Relaxed structures from a DFT study of interstitial H near the interface of amorphous HfO2 on amorphous InGaZnO4

They can include metastable forms and reference structures, such as a clean host or a free molecule. Learned potentials proposed many of the starting structures, and made any amorphous part.

A periodic cell (Ga40HHf80In40O320Zn40, charge -1), relaxed in HSE06:
521
Lattice="11 11 0 -11 11 0 0 0 26.3517" pbc="T T T"
O -4.95 8.412 0.115
O 6.044 8.428 0.107
O -3.133 12.059 0.061
O 7.864 12.065 0.05
In -9.281 9.322 0.239
In 1.708 9.338 0.241
O 4.358 5.745 0.43
O 4.368 16.723 0.43
O -5.821 11.091 0.473
O 5.17 11.106 0.466
Ga 0.873 4.353 0.72
O -7.569 8.281 0.667
O 3.421 8.3 0.661
Ga 0.876 15.341 0.727
In -1.486 2.17 0.874
O -0.606 5.63 0.889
In -1.48 13.167 0.887
O -0.603 16.613 0.89
Zn -5.764 13.03 1
Zn 5.229 13.039 1.002
O 0.182 8 1.123
O 0.205 18.98 1.123
O -3.342 9.787 1.52
O 7.656 9.798 1.517
Zn -4.023 7.5 1.597
Zn 6.975 7.499 1.58
O -3.812 5.429 1.69
O -3.812 16.432 1.67
In -6.157 9.569 1.812
In 4.833 9.583 1.801
In -1.298 9.572 1.872
O -10.25 10.302 1.853
O 0.744 10.318 1.856
In -9.116 12.046 1.914
In 1.883 12.058 1.916
In -1.296 20.558 1.855
O 0.811 2.875 2.002
O 1.843 5.402 1.971
O 0.789 13.869 2.011
O 1.854 16.387 1.978
Zn -3.727 11.602 2.066
Zn 7.269 11.609 2.058
Ga -1.997 5.524 2.224
In 3.626 6.626 2.192
O -7.345 13.151 2.197
O 3.653 13.161 2.207
Ga -2.002 16.522 2.227
In 3.64 17.611 2.193
O -2.219 7.459 2.321
O -2.212 18.463 2.285
O -4.383 13.431 2.365
O 6.622 13.439 2.355
Ga 0.64 6.788 2.457
Ga 0.654 17.777 2.463
O -1.75 3.683 2.623
O -1.74 11.888 2.648
O 9.255 11.905 2.646
O -1.762 14.678 2.634
O -5.649 7.756 2.78
O 5.345 7.769 2.761
O -7.785 10.45 2.815
O 3.205 10.457 2.82
Zn 2.941 3.783 2.875
Zn 2.956 14.792 2.904
Zn -4.812 15.23 2.887
Zn 6.194 15.224 2.921
O 1.97 7.85 3.112
O 1.988 18.833 3.121
O 4.495 4.906 3.44
O -5.14 10.851 3.391
O 5.854 10.861 3.386
O 4.506 15.914 3.473
O -0.534 5.941 3.634
Ga -9.349 9.625 3.566
Ga 1.633 9.637 3.574
O -0.536 16.939 3.628
Zn -6.755 11.942 3.706
Zn 4.232 11.937 3.713
In 0.112 3.867 3.787
Zn -2.847 13.463 3.842
Zn 8.171 13.458 3.827
In 0.107 14.867 3.805
O -0.704 9.316 3.93
O -0.713 20.312 3.909
O -9.761 11.611 4.09
O 1.228 11.62 4.101
O -3.338 5.995 4.54
In -1.89 7.614 4.514
O -3.356 17.008 4.45
In -1.891 18.614 4.5
O 2.002 4.021 4.571
In -0.799 11.396 4.602
In 10.209 11.38 4.58
O 2.004 15.027 4.586
In -5.208 7.179 4.74
In 5.78 7.209 4.719
Ga -4.153 10.381 4.839
Ga 6.85 10.389 4.827
O 3.67 6.859 4.929
O -3.721 8.648 4.974
O 7.278 8.657 4.968
O -4.23 14.276 5.031
O 6.793 14.276 5.021
O 3.69 17.857 4.972
O -0.776 2.632 5.17
O -2.816 11.665 5.224
O 8.189 11.668 5.222
O -0.786 13.645 5.189
O -8.912 9.451 5.421
O 2.069 9.453 5.431
O -7.237 12.699 5.402
O 3.748 12.708 5.406
In 3.642 4.855 5.513
In 3.62 15.861 5.566
Ga -3.733 15.847 5.825
Ga -3.736 4.813 5.893
Ga 2.993 8.029 6.124
Ga -7.969 8.057 6.147
In -8.956 11.611 6.086
In 2.016 11.637 6.096
Zn -5.546 13.152 6.086
Zn 5.452 13.159 6.054
O -5.36 5.605 6.309
O 5.647 5.648 6.261
O -4.997 11.091 6.326
O 5.988 11.096 6.308
O -1.07 18.518 6.423
O -1.08 7.511 6.454
O -0.02 10.76 6.507
O -0.021 21.752 6.478
O -6.217 8.492 6.731
O 4.739 8.496 6.701
Zn 0.384 8.818 6.746
Zn 0.39 19.798 6.755
Ga -0.336 3.031 6.916
Ga -0.396 14.087 6.952
Ga -3.23 11.957 7.089
Ga 7.758 11.97 7.073
O 0.104 4.752 7.343
O 0.132 15.809 7.292
O -2.623 15.899 7.266
O -2.649 4.877 7.383
O 1.802 7.437 7.372
O 1.848 18.469 7.397
O 3.312 4.528 7.525
Ga -1.209 6.067 7.535
Ga -6.077 10.158 7.497
Ga 4.886 10.16 7.452
Ga -1.205 17.089 7.544
O 1.025 1.914 7.6
O 0.983 12.945 7.612
O 3.289 15.514 7.591
O -1.783 2.161 7.743
Zn -5.413 6.977 7.717
Zn 5.554 6.98 7.698
O -7.824 10.718 7.701
O 3.161 10.77 7.715
O -1.801 13.132 7.732
O -4.505 13.213 7.737
O 6.494 13.241 7.695
Zn 1.753 5.606 8.075
O -2.489 10.58 8.068
O 8.477 10.593 8.056
Zn 1.743 16.648 8.096
In 10.414 11.391 8.421
In -0.593 11.419 8.462
O 7.192 7.297 8.643
O -3.772 7.268 8.669
O 0.627 20.577 8.816
In -3.175 3.439 8.92
O 0.638 9.578 8.857
In -3.233 14.53 8.884
O -5.161 10.417 9.032
O 5.769 10.409 9.01
Zn 2.068 13.354 9.105
Zn 2.062 2.247 9.166
Ga 4.23 4.546 9.199
O 4.475 6.498 9.218
In 7.567 9.193 9.235
O -0.676 17.774 9.24
O -6.437 6.44 9.256
O -0.651 6.579 9.273
In -3.374 9.173 9.25
Ga -8.592 10.007 9.25
Ga 2.407 10.067 9.267
Ga 4.231 15.551 9.265
Zn 5.523 12.375 9.438
Zn -5.414 12.443 9.484
O -7.048 13.697 9.543
O 3.948 13.692 9.553
O -1.494 15.115 9.803
O -4.905 15.547 9.799
Ga -0.023 8.252 9.987
O -7.319 8.913 9.986
O 3.618 8.951 10.049
O 6.135 15.462 9.995
Ga -0.072 19.377 10.043
O 2.431 5.357 10.081
O 2.434 16.46 10.11
O -8.83 11.457 10.29
O 2.108 11.55 10.283
O 7.2 12.929 10.276
O -0.884 0.891 10.389
O -3.733 13.07 10.392
In -4.627 6.589 10.53
In 6.335 6.575 10.492
Ga 3.179 7.124 10.517
O -1.641 8.906 10.506
O -0.936 11.978 10.475
Ga 3.2 18.167 10.536
O -1.911 3.899 10.554
Ga -1.318 16.714 10.646
O -1.723 20.025 10.573
Ga -1.303 5.621 10.728
O 1.324 13.941 10.851
O 1.372 2.728 10.951
O 1.421 7.816 11.048
O 1.422 18.942 11.048
O -4.462 8.768 11.06
O 6.495 8.755 11.054
Ga -6.034 9.825 11.09
Ga 4.935 9.823 11.13
O -5.972 11.648 11.218
O 5.024 11.656 11.274
In 8.361 11.644 11.366
O -2.769 6.35 11.54
In -2.781 11.637 11.527
In -0.692 13.981 11.506
O -2.806 17.338 11.498
Ga 1.742 4.383 11.608
Zn 0.668 11.373 11.586
Zn -10.336 11.57 11.561
In -7.594 12.833 11.574
In 3.39 12.855 11.563
Zn 6.778 14.309 11.691
Ga 1.777 15.555 11.688
O 4.571 6.689 11.847
O -0.019 16.203 11.848
O 0.037 5.154 11.895
O -6.411 6.734 11.86
Zn -4.051 14.188 12.044
O 3.546 14.928 12.074
O 3.494 3.895 12.182
H -2.297 14.339 12.195
In -1.102 3.207 12.447
In -2.317 8.292 12.471
In -2.43 19.387 12.473
O 0.4 9.859 12.649
O 0.268 20.915 12.56
O -6.681 9.425 12.791
O 4.272 9.414 12.815
Ga 4.484 5.2 12.9
O -2.512 10.268 12.947
O 7.939 13.137 12.881
Ga 4.513 16.216 12.866
Ga 1.031 19.279 12.939
Ga 1.091 8.222 12.957
O 8.092 10.462 12.994
O -0.181 12.547 13.067
O -3.822 12.573 13.112
O 6.205 15.483 13.142
O -0.242 1.515 13.183
O -4.81 15.49 13.239
O -0.564 7.38 13.342
O -8.357 12.003 13.32
O 2.655 12.039 13.301
O -0.635 18.445 13.312
O 1.996 17.642 13.386
O 2.046 6.638 13.465
Zn -5.436 8.229 13.512
Zn 5.528 8.227 13.524
O 1.254 14.949 13.54
O 1.159 3.846 13.615
Zn -3.221 5.721 13.715
O 7.228 7.552 13.746
Zn -3.204 16.737 13.706
O -3.746 7.543 13.753
Zn -0.798 10.733 13.914
Zn 10.214 10.672 13.93
O -1.593 4.553 13.982
Hf 0.255 5.652 14.143
Zn -7.731 10.284 14.121
Zn 3.229 10.32 14.13
O -1.645 15.656 14.115
Hf 0.125 16.657 14.09
Hf 1.35 13.138 14.381
Hf 1.394 2.05 14.479
Hf 7.392 11.953 14.617
O 4.243 5.505 14.726
O 4.259 16.484 14.685
O 1.832 19.804 14.702
O 1.864 8.805 14.767
Hf -3.741 12.027 14.962
O 5.631 13.244 15.067
Hf 2.948 18.084 15.224
Hf 2.991 7.123 15.304
O -6.298 8.142 15.325
O 4.731 8.174 15.345
O -5.458 13.292 15.335
O 8.914 10.859 15.385
Hf 5.662 15.216 15.402
O -2.091 10.953 15.46
O -10.404 11.274 15.503
O 0.626 11.294 15.495
Hf -5.364 15.278 15.498
O -3.651 5.15 15.659
O 6.058 10.819 15.708
O 8.39 13.332 15.721
O 1.648 5.638 15.849
O -2.607 13.444 15.844
O 2.843 13.572 15.817
O -3.722 16.282 15.8
O 1.644 16.624 15.828
O -0.8 5.972 15.906
O -5.076 10.785 15.85
O -8.212 13.54 15.91
O 0.104 13.803 15.898
O 0.045 2.757 15.95
O -7.77 10.692 16.035
O 3.323 10.709 16.048
O -0.772 17.077 15.956
Hf -1.82 4.233 16.198
Hf -1.84 15.349 16.199
Hf 4.471 12.256 16.507
Hf -1.052 1.123 16.572
Hf -6.61 12.206 16.643
Hf -0.99 12.183 16.591
Hf -9.679 9.726 16.701
Hf 1.292 9.73 16.693
Hf -5.215 8.961 16.815
Hf 5.828 9.044 16.795
O -3.51 8.021 16.944
O 7.509 8.073 16.945
O -0.215 8.246 17.126
O 2.398 18.848 17.117
O 2.385 7.835 17.162
O -0.189 19.276 17.173
O 5.382 15.289 17.338
Hf 0.578 6.398 17.444
Hf 1.738 14.345 17.425
O -5.683 15.351 17.42
Hf 0.606 17.416 17.442
Hf 1.711 3.329 17.513
O -0.14 4.328 17.662
O -0.144 15.324 17.651
O -0.551 10.595 17.823
O 10.452 10.609 17.838
O 5.082 7.419 17.934
O -2.701 4.614 17.965
O -5.931 7.384 17.965
O 5.81 12.465 18.026
O -2.709 15.628 18.02
Hf -1.975 8.756 18.135
O -5.191 12.473 18.09
Hf -1.96 19.758 18.148
Hf -4.254 6.083 18.182
O 3.446 13.289 18.243
Hf -4.264 17.102 18.167
O -1.689 1.983 18.302
O 2.235 10.249 18.342
O -1.686 12.953 18.337
O -7.574 13.269 18.314
O -8.769 10.278 18.361
O -5.958 9.921 18.531
O 5.082 9.925 18.532
O 2.076 5.131 18.567
O -3.079 10.379 18.584
O 7.946 10.41 18.57
O 1.015 12.949 18.59
O 2.088 16.13 18.551
O 0.988 1.988 18.727
Hf -7.492 8.492 19.036
Hf 3.526 8.501 19.015
Hf 5.185 14.199 19.141
O -2.884 7.181 19.209
Hf -5.808 14.223 19.189
O -2.88 18.19 19.209
Hf -1.191 3.773 19.316
O -0.425 6.124 19.327
Hf -1.2 14.765 19.301
O -0.418 17.124 19.328
Hf 9.654 11.423 19.648
O -5.166 5.27 19.719
O 1.654 7.765 19.701
Hf 6.292 11.255 19.741
Hf -1.356 11.398 19.654
Hf -8.485 11.83 19.733
Hf 2.525 11.84 19.656
O -5.16 16.296 19.748
O 1.646 18.764 19.695
Hf -4.722 11.247 19.762
O -1.032 8.953 19.97
O -1.035 19.955 19.99
O -4.19 13.509 20.197
O 6.811 13.489 20.159
Hf 1.364 5.766 20.38
O -6.476 12.266 20.409
O 4.528 12.272 20.356
Hf 1.363 16.744 20.362
O -2.383 4.776 20.551
O -8.042 9.91 20.633
O 2.969 9.925 20.611
O -10.503 11.168 20.639
O 0.506 11.171 20.604
O -2.354 15.767 20.58
O 0.393 4.041 20.748
O -6.762 7.591 20.678
O 4.244 7.604 20.671
O 0.412 15.013 20.717
O -1.329 2.203 20.768
O -1.315 13.182 20.774
O -6.858 14.834 20.815
O 4.152 14.824 20.79
Hf -1.752 6.688 20.919
O -2.927 11.169 20.932
O 8.092 11.171 20.927
Hf -1.751 17.684 20.912
Hf 0.79 9.123 21.031
Hf 0.773 20.111 21.052
O 5.974 9.925 21.443
O -8.755 13.005 21.419
O 2.252 12.991 21.366
O -5.039 9.912 21.455
Hf 4.664 5.729 21.603
Hf 4.654 16.709 21.599
Hf -3.506 3.54 21.726
O 0.151 7.034 21.751
Hf -3.497 14.558 21.752
O 0.15 18.022 21.753
Hf 0.353 2.244 21.884
O -3.104 7.829 21.865
Hf 0.366 13.23 21.87
O -3.097 18.827 21.871
O 2.533 5.933 21.989
O 2.527 16.914 21.982
Hf 4.171 9.226 22.244
O -4.501 5.208 22.293
Hf -6.834 9.213 22.265
Hf -6.895 13.331 22.337
Hf 4.1 13.322 22.306
O -4.502 16.217 22.313
Hf -3.12 9.778 22.397
Hf 7.889 9.778 22.39
O 2.065 8.692 22.603
O -0.951 9.562 22.572
O 2.064 19.673 22.615
O -0.938 20.552 22.585
O 4.019 11.227 22.836
O -2.051 5.66 22.868
O -6.992 11.216 22.854
O -4.862 13.428 22.899
O 6.136 13.419 22.873
O -2.055 16.652 22.887
O -5.923 7.383 23.099
O 5.079 7.397 23.095
O 4.135 4.291 23.225
O 4.136 15.281 23.207
O -2.328 2.923 23.255
O -2.32 13.911 23.266
Hf 1.524 6.967 23.446
Hf 1.523 17.945 23.443
O 0.585 0.826 23.466
O 0.371 3.395 23.537
O 0.594 11.816 23.456
O 0.377 14.388 23.527
Hf -3.76 6.727 23.56
Hf -3.753 17.734 23.57
O -2.508 11.118 24.018
O 8.499 11.121 24.014
O -3.761 8.763 24.119
O 7.25 8.771 24.117
Hf -1.327 4.433 24.348
O -7.757 13.109 24.309
O 3.238 13.113 24.288
Hf -1.317 15.42 24.35
Hf -0.619 10.421 24.37
Hf 10.384 10.421 24.379
O -7.046 9.261 24.511
O 3.951 9.276 24.499
O 0.086 6.032 24.596
O -4.896 11.313 24.578
O 6.106 11.315 24.571
Hf -3.708 12.997 24.582
Hf 7.285 13.003 24.573
O 0.088 17.023 24.603
O 2.947 6.355 24.698
O 2.953 17.335 24.696
O -5.112 5.845 24.891
O 0.605 8.644 24.895
Hf -6.893 11.235 24.874
Hf 4.109 11.245 24.862
O -5.117 16.86 24.895
O 0.605 19.638 24.9
Hf 1.185 2.071 25.009
Hf 1.185 13.064 25.003
Hf 3.992 4.374 25.183
Hf 3.985 15.36 25.169
O -2.511 6.348 25.263
Hf -6.425 7.421 25.319
Hf 4.57 7.438 25.314
O -2.516 17.356 25.278
O -2.77 3.602 25.613
O -2.761 14.596 25.618
O -5.446 14.089 25.742
O 5.551 14.079 25.729
Hf -3.733 10.029 25.786
Hf 7.271 10.035 25.782
O -0.224 0.822 25.927
O -0.269 3.356 25.946
Hf -0.852 7.287 25.86
O -1.709 9.252 25.886
O -0.225 11.813 25.917
O -0.262 14.344 25.945
Hf -0.847 18.278 25.87
O -1.702 20.255 25.898
O 2.246 3.706 25.998
O 2.249 14.692 26.002
O -8.637 11.379 26.119
O 2.364 11.391 26.117
Zn -4.159 4.824 26.245
Zn -4.143 15.831 26.227
